Relaxed structures: I-42d ZnCN2(110) on F-43m GaAs(110)

2 cells of ZnCN2(110) on 3 of GaAs(110), with [001] along [001]; the film is strained by +3.7% and −2.5% in the plane and −1.7% along its normal. The learned potential PET-MAD placed the film on the substrate, for up to three pairs of terminations. DFT then relaxed up to 6 Å on each side of the interface, with the rest of the substrate held and the rest of the film rigid, and the same atoms of each slab alone.

The interface (36 As, 24 C, 36 Ga, 48 N and 24 Zn atoms), relaxed in r2SCAN+rVV10:
168
Lattice="0 5.6497 0 -11.9848 0 0 0 0 53.76" pbc="T T F"
As -7.998 1.229 6.517
As -4.003 1.229 6.517
As -0.008 1.229 6.517
Ga -9.995 2.421 7.186
Ga -6 2.421 7.186
Ga -2.005 2.421 7.186
Ga -7.991 0.015 8.67
Ga -3.996 0.015 8.67
Ga -0.001 0.015 8.67
As -9.99 4.246 8.77
As -5.995 4.246 8.77
As -2 4.246 8.77
As -7.991 1.387 10.736
As -3.996 1.387 10.736
As -0.001 1.387 10.736
Ga -9.987 2.811 10.768
Ga -5.992 2.811 10.768
Ga -1.998 2.811 10.768
Ga -7.99 0 12.75
Ga -3.995 0 12.75
Ga 0 0 12.75
As -9.987 4.237 12.75
As -5.992 4.237 12.75
As -1.997 4.237 12.75
As -7.99 1.412 14.747
As -3.995 1.412 14.747
As 0 1.412 14.747
Ga -9.987 2.825 14.747
Ga -5.992 2.825 14.747
Ga -1.997 2.825 14.747
Ga -7.99 0 16.745
Ga -3.995 0 16.745
Ga 0 0 16.745
As -9.987 4.237 16.745
As -5.992 4.237 16.745
As -1.997 4.237 16.745
As -7.99 1.412 18.742
As -3.995 1.412 18.742
As 0 1.412 18.742
Ga -9.987 2.825 18.742
Ga -5.992 2.825 18.742
Ga -1.997 2.825 18.742
Ga -7.99 0 20.74
Ga -3.995 0 20.74
Ga 0 0 20.74
As -9.987 4.237 20.74
As -5.992 4.237 20.74
As -1.997 4.237 20.74
As -7.99 1.412 22.737
As -3.995 1.412 22.737
As 0 1.412 22.737
Ga -9.987 2.825 22.737
Ga -5.992 2.825 22.737
Ga -1.997 2.825 22.737
As -9.976 4.244 24.704
As -2.021 4.238 24.722
Ga -7.959 5.642 24.725
Ga -0.011 5.626 24.695
Ga -4.014 0.017 24.771
As -5.981 4.202 24.792
As -7.981 1.436 26.731
As -0.033 1.44 26.654
Ga -10.004 2.819 26.683
Ga -2.035 2.867 26.746
As -3.984 1.405 26.825
Ga -5.957 2.842 26.878
Ga -0.011 5.242 28.179
Ga -8.098 5.281 28.329
As -10.063 3.983 28.814
Ga -3.831 5.553 28.776
As -1.942 4.016 28.871
As -5.976 4.261 28.923
N -3.535 0.647 30.678
C -3.682 1.809 31.085
Zn -5.957 3.384 31.237
N -3.906 2.938 31.486
N -8.893 3.826 31.56
N -9.869 0.413 31.713
N -6.812 1.634 31.704
C -9.367 4.908 31.669
Zn -2.996 4.703 31.831
N -0.933 4.562 31.941
Zn -11.755 0.464 32.033
C -6.44 0.513 32.033
Zn -8.778 1.988 32.059
C -0.609 3.4 32.175
N -6.129 5.035 32.408
N -0.385 2.244 32.492
N -3.213 5 33.873
N -9.073 2.181 34.102
C -2.938 0.477 34.267
C -8.822 3.326 34.44
Zn -6.504 4.754 34.377
Zn -0.632 1.946 34.521
N -11.556 0.236 34.647
N -2.603 1.606 34.621
N -5.569 3.037 34.727
N -8.493 4.482 34.686
Zn -9.516 0.483 34.939
Zn -3.589 3.326 34.907
C -11.901 4.764 35.025
C -5.883 1.899 35.051
N -6.126 0.757 35.429
N -0.193 3.647 35.439
N -9.377 0.758 36.922
N -3.385 3.583 36.922
C -9.582 1.903 37.302
C -3.589 4.728 37.302
Zn -5.895 0.518 37.433
Zn -11.887 3.343 37.433
N -3.872 0.22 37.637
N -9.864 3.045 37.637
N -0.877 1.633 37.737
N -6.869 4.458 37.737
Zn -2.899 1.929 37.939
Zn -8.892 4.754 37.939
C -0.594 0.491 38.073
C -6.586 3.316 38.073
N -6.378 2.171 38.452
N -0.386 4.995 38.452
N -3.203 2.213 39.947
N -9.196 5.038 39.947
C -8.839 0.498 40.336
C -2.847 3.323 40.336
Zn -6.468 1.913 40.466
Zn -0.476 4.738 40.466
N -5.454 0.198 40.738
N -8.449 1.611 40.68
N -11.446 3.023 40.738
N -2.457 4.436 40.68
Zn -3.471 0.502 40.951
Zn -9.464 3.327 40.951
C -11.835 1.91 41.08
C -5.843 4.735 41.08
N -0.205 0.8 41.469
N -6.198 3.625 41.469
N -3.275 0.796 42.955
N -9.268 3.621 42.955
C -3.558 1.917 43.341
C -9.55 4.742 43.341
Zn -11.906 0.499 43.447
Zn -5.913 3.324 43.447
N -9.892 0.221 43.689
N -6.878 1.621 43.738
N -3.9 3.045 43.689
N -0.885 4.446 43.738
Zn -8.852 1.923 43.878
Zn -2.859 4.748 43.878
C -6.559 0.478 44.053
C -0.566 3.303 44.053
N -0.315 2.166 44.413
N -6.308 4.991 44.413
N -9.154 2.167 45.877
N -3.161 4.992 45.877
C -2.946 0.478 46.262
C -8.938 3.303 46.262
Zn -9.712 0.405 46.45
Zn -3.72 3.23 46.45
Zn -0.613 1.916 46.477
Zn -6.605 4.741 46.477
N -2.638 1.625 46.56
N -8.631 4.45 46.56
N -11.582 0.295 46.842
N -5.59 3.12 46.842
C -5.975 1.939 47.03
C -11.968 4.764 47.03
N -6.303 0.814 47.235
N -0.31 3.638 47.235

The strained slab of I-42d ZnCN2(110) alone (24 C, 48 N and 24 Zn atoms), relaxed in r2SCAN+rVV10:
96
Lattice="0 5.6497 0 -11.9848 0 0 0 0 30.24" pbc="T T F"
N -3.163 0.83 7.059
N -9.156 3.655 7.059
C -3.484 1.952 7.29
C -9.476 4.777 7.29
N -9.865 0.309 7.494
N -3.872 3.134 7.494
N -6.833 1.652 7.745
N -0.84 4.477 7.745
Zn -8.857 1.935 7.818
Zn -2.864 4.76 7.818
Zn -11.739 0.424 7.862
Zn -5.747 3.249 7.862
C -6.517 0.504 8.041
C -0.524 3.329 8.041
N -0.301 2.19 8.419
N -6.293 5.015 8.419
N -9.137 2.174 9.905
N -3.145 4.999 9.905
C -2.901 0.485 10.274
C -8.893 3.31 10.274
Zn -0.614 1.944 10.417
Zn -6.606 4.769 10.417
N -11.572 0.226 10.584
N -2.582 1.633 10.584
N -5.579 3.051 10.584
N -8.574 4.458 10.584
Zn -9.558 0.5 10.832
Zn -3.566 3.325 10.832
C -5.907 1.926 10.956
C -11.9 4.75 10.956
N -6.167 0.802 11.364
N -0.174 3.627 11.364
N -9.377 0.771 12.84
N -3.385 3.596 12.84
C -9.582 1.916 13.22
C -3.589 4.741 13.22
Zn -5.895 0.53 13.351
Zn -11.887 3.355 13.351
N -3.872 0.233 13.555
N -9.864 3.057 13.555
N -0.877 1.646 13.655
N -6.869 4.471 13.655
Zn -2.899 1.942 13.858
Zn -8.892 4.767 13.858
C -0.594 0.503 13.991
C -6.586 3.328 13.991
N -6.378 2.183 14.371
N -0.386 5.008 14.371
N -3.203 2.226 15.865
N -9.196 5.051 15.865
C -8.839 0.511 16.254
C -2.847 3.336 16.254
Zn -6.468 1.926 16.384
Zn -0.476 4.751 16.384
N -8.449 1.624 16.598
N -2.457 4.448 16.598
N -5.454 0.211 16.656
N -11.446 3.035 16.656
Zn -3.471 0.515 16.87
Zn -9.464 3.339 16.87
C -11.835 1.923 16.998
C -5.843 4.748 16.998
N -0.205 0.813 17.388
N -6.198 3.638 17.388
N -3.275 0.809 18.874
N -9.268 3.634 18.874
C -3.558 1.93 19.26
C -9.55 4.755 19.26
Zn -11.906 0.511 19.365
Zn -5.913 3.336 19.365
N -9.892 0.233 19.607
N -3.9 3.058 19.607
N -6.878 1.634 19.656
N -0.885 4.459 19.656
Zn -8.852 1.936 19.797
Zn -2.859 4.761 19.797
C -6.559 0.491 19.972
C -0.566 3.316 19.972
N -0.315 2.179 20.331
N -6.308 5.004 20.331
N -9.154 2.18 21.795
N -3.161 5.005 21.795
C -2.946 0.491 22.181
C -8.938 3.316 22.181
Zn -9.712 0.418 22.368
Zn -0.613 1.929 22.396
Zn -3.72 3.243 22.368
Zn -6.605 4.754 22.396
N -2.638 1.638 22.478
N -8.631 4.462 22.478
N -11.582 0.307 22.761
N -5.59 3.132 22.761
C -5.975 1.951 22.949
C -11.968 4.776 22.949
N -6.303 0.826 23.154
N -0.31 3.651 23.154
